Relaxed surfaces of PrPd2In (P63/mmc)

Miller indices refer to the conventional cell with roughly a = 4.6 Å, c = 9.2 Å. A slab's termination, or an adsorbate's site, needn't be the most stable one. Unless it was free, the lattice is the bulk crystal's, which may come from another functional.

A (10-13) slab (12 In, 24 Pd and 12 Pr atoms), relaxed in RPBE:
48
Lattice="4.7246 0 0 0 30.9114 0 0 0 23.019" pbc="T T F"
In 0 2.98 7.938
Pr 2.362 5.407 8.89
Pd 0 0.355 9.002
In 2.362 8.974 8.953
Pd 0 10.456 9.039
Pd 2.362 15.73 8.952
Pr 0 20.833 8.969
In 0 24.404 8.988
Pd 2.362 25.867 9.113
Pd 2.362 2.216 9.175
Pd 0 7.446 9.286
Pr 2.362 12.516 9.325
Pd 0 17.727 9.349
Pd 2.362 22.854 9.288
Pr 0 27.928 9.331
In 0 15.027 10.129
In 2.362 30.477 10.154
Pr 2.362 17.59 11.221
Pr 0 2.125 11.336
Pd 2.362 7.211 11.339
Pd 0 12.474 11.275
Pd 0 22.66 11.323
Pd 2.362 27.918 11.262
In 0 5.707 11.51
In 2.362 21.163 11.51
Pd 2.362 4.204 11.68
Pr 0 9.289 11.683
Pd 0 19.666 11.696
Pd 0 29.852 11.744
Pd 2.362 14.408 11.757
Pr 2.362 24.736 11.798
In 2.362 11.849 12.865
In 0 27.299 12.89
Pd 0 3.969 13.733
Pr 0 14.398 13.688
Pd 2.362 19.472 13.731
Pd 0 24.599 13.67
Pr 2.362 29.81 13.694
Pd 2.362 9.198 13.844
Pd 2.362 16.459 13.906
Pd 0 0.958 13.98
Pd 0 11.059 14.017
In 0 17.922 14.031
In 2.362 2.44 14.066
Pr 2.362 6.007 14.129
Pr 0 21.493 14.05
Pd 2.362 26.596 14.067
In 0 8.434 15.081

A (10-13) slab with N added as an adsorbate (24 In, 1 N, 48 Pd and 24 Pr atoms), relaxed in RPBE with the first 62 atoms held:
97
Lattice="9.4491 0 0 0 30.9114 0 0 0 23.019" pbc="T T F"
In 0 2.98 6.688
In 4.725 2.98 6.688
Pr 2.362 5.407 7.64
Pr 7.087 5.407 7.64
In 2.362 8.974 7.703
In 7.087 8.974 7.703
Pd 2.362 15.73 7.702
Pd 7.087 15.73 7.702
Pr 0 20.833 7.719
Pr 4.725 20.833 7.719
In 0 24.404 7.738
In 4.725 24.404 7.738
Pd 0 0.355 7.752
Pd 4.725 0.355 7.752
Pd 0 10.456 7.789
Pd 4.725 10.456 7.789
Pd 2.362 2.216 7.925
Pd 7.087 2.216 7.925
Pd 2.362 25.867 7.863
Pd 7.087 25.867 7.863
Pd 0 7.446 8.036
Pd 4.725 7.446 8.036
Pd 2.362 22.854 8.038
Pd 7.087 22.854 8.038
Pr 2.362 12.516 8.075
Pr 7.087 12.516 8.075
Pd 0 17.727 8.099
Pd 4.725 17.727 8.099
Pr 0 27.928 8.081
Pr 4.725 27.928 8.081
In 0 15.027 8.879
In 4.725 15.027 8.879
In 2.362 30.477 8.904
In 7.087 30.477 8.904
Pd 0 12.474 10.025
Pd 4.725 12.474 10.025
Pr 2.362 17.59 9.971
Pr 7.087 17.59 9.971
Pd 2.362 27.918 10.012
Pd 7.087 27.918 10.012
Pr 0 2.125 10.086
Pr 4.725 2.125 10.086
Pd 2.362 7.211 10.089
Pd 7.087 7.211 10.089
Pd 0 22.66 10.073
Pd 4.725 22.66 10.073
In 0 5.707 10.26
In 4.725 5.707 10.26
In 2.362 21.163 10.26
In 7.087 21.163 10.26
Pd 2.362 4.204 10.43
Pd 7.087 4.204 10.43
Pr 0 9.289 10.433
Pr 4.725 9.289 10.433
Pd 0 19.666 10.446
Pd 4.725 19.666 10.446
Pd 2.362 14.408 10.507
Pd 7.087 14.408 10.507
Pr 2.362 24.736 10.548
Pr 7.087 24.736 10.548
Pd 0 29.852 10.494
Pd 4.725 29.852 10.494
In 7.087 11.843 11.608
In 2.362 11.851 11.613
In -0.001 27.324 11.641
In 4.725 27.324 11.641
Pd 7.087 19.396 12.402
Pd 4.751 24.656 12.397
Pd 9.423 24.656 12.397
Pr 2.362 29.817 12.445
Pd 0 3.972 12.483
Pd 4.725 3.972 12.483
Pr 4.726 14.351 12.453
Pr 9.447 14.351 12.453
Pr 7.087 29.816 12.453
Pd 2.362 9.194 12.58
Pd 7.087 9.197 12.579
Pd 2.362 16.362 12.637
Pd 2.362 19.19 12.584
Pd 0 0.961 12.73
Pd 4.725 0.961 12.73
Pd 7.087 16.4 12.663
In 4.752 17.849 12.734
In 9.422 17.849 12.734
N 2.362 21.341 12.707
In 2.362 2.441 12.809
In 7.087 2.442 12.811
Pd 0.001 11.056 12.777
Pd 4.724 11.056 12.777
Pd 2.362 26.622 12.813
Pd 7.087 26.633 12.823
Pr 2.362 6.004 12.881
Pr 7.087 6.002 12.88
Pr 0.148 21.602 12.887
Pr 4.576 21.602 12.887
In 4.726 8.427 13.818
In 9.448 8.427 13.818

A (10-13) slab with N added as an adsorbate (24 In, 1 N, 48 Pd and 24 Pr atoms), relaxed in RPBE with the first 62 atoms held:
97
Lattice="9.4491 0 0 0 30.9114 0 0 0 23.019" pbc="T T F"
In 0 2.98 6.688
In 4.725 2.98 6.688
Pr 2.362 5.407 7.64
Pr 7.087 5.407 7.64
In 2.362 8.974 7.703
In 7.087 8.974 7.703
Pd 2.362 15.73 7.702
Pd 7.087 15.73 7.702
Pr 0 20.833 7.719
Pr 4.725 20.833 7.719
In 0 24.404 7.738
In 4.725 24.404 7.738
Pd 0 0.355 7.752
Pd 4.725 0.355 7.752
Pd 0 10.456 7.789
Pd 4.725 10.456 7.789
Pd 2.362 2.216 7.925
Pd 7.087 2.216 7.925
Pd 2.362 25.867 7.863
Pd 7.087 25.867 7.863
Pd 0 7.446 8.036
Pd 4.725 7.446 8.036
Pd 2.362 22.854 8.038
Pd 7.087 22.854 8.038
Pr 2.362 12.516 8.075
Pr 7.087 12.516 8.075
Pd 0 17.727 8.099
Pd 4.725 17.727 8.099
Pr 0 27.928 8.081
Pr 4.725 27.928 8.081
In 0 15.027 8.879
In 4.725 15.027 8.879
In 2.362 30.477 8.904
In 7.087 30.477 8.904
Pd 0 12.474 10.025
Pd 4.725 12.474 10.025
Pr 2.362 17.59 9.971
Pr 7.087 17.59 9.971
Pd 2.362 27.918 10.012
Pd 7.087 27.918 10.012
Pr 0 2.125 10.086
Pr 4.725 2.125 10.086
Pd 2.362 7.211 10.089
Pd 7.087 7.211 10.089
Pd 0 22.66 10.073
Pd 4.725 22.66 10.073
In 0 5.707 10.26
In 4.725 5.707 10.26
In 2.362 21.163 10.26
In 7.087 21.163 10.26
Pd 2.362 4.204 10.43
Pd 7.087 4.204 10.43
Pr 0 9.289 10.433
Pr 4.725 9.289 10.433
Pd 0 19.666 10.446
Pd 4.725 19.666 10.446
Pd 2.362 14.408 10.507
Pd 7.087 14.408 10.507
Pr 2.362 24.736 10.548
Pr 7.087 24.736 10.548
Pd 0 29.852 10.494
Pd 4.725 29.852 10.494
In 2.374 11.879 11.602
In 7.075 11.879 11.602
In 0 27.294 11.64
In 4.725 27.293 11.638
Pd 0 3.828 12.41
Pd 4.725 3.928 12.444
Pr 0 14.406 12.435
Pr 4.725 14.401 12.45
Pd 0 24.595 12.424
Pd 4.725 24.595 12.427
Pd 2.363 19.482 12.482
Pd 7.086 19.482 12.482
Pr 2.359 29.787 12.452
Pr 7.09 29.787 12.452
Pd 2.398 9.254 12.553
Pd 7.051 9.254 12.553
Pd 0 0.908 12.728
Pd 4.725 0.926 12.724
Pd 0 11.151 12.748
Pd 2.363 16.465 12.655
Pd 7.086 16.465 12.655
In 2.385 2.406 12.791
In 7.064 2.406 12.791
Pd 4.725 11.095 12.775
In 0 17.934 12.79
In 4.725 17.933 12.788
Pr 0 21.496 12.803
Pr 4.725 21.499 12.805
Pd 2.363 26.583 12.818
Pd 7.086 26.583 12.818
Pr 2.076 6.069 13.056
Pr 7.373 6.069 13.056
In 4.725 8.421 13.777
N 0 6.536 13.869
In 0 8.696 13.919
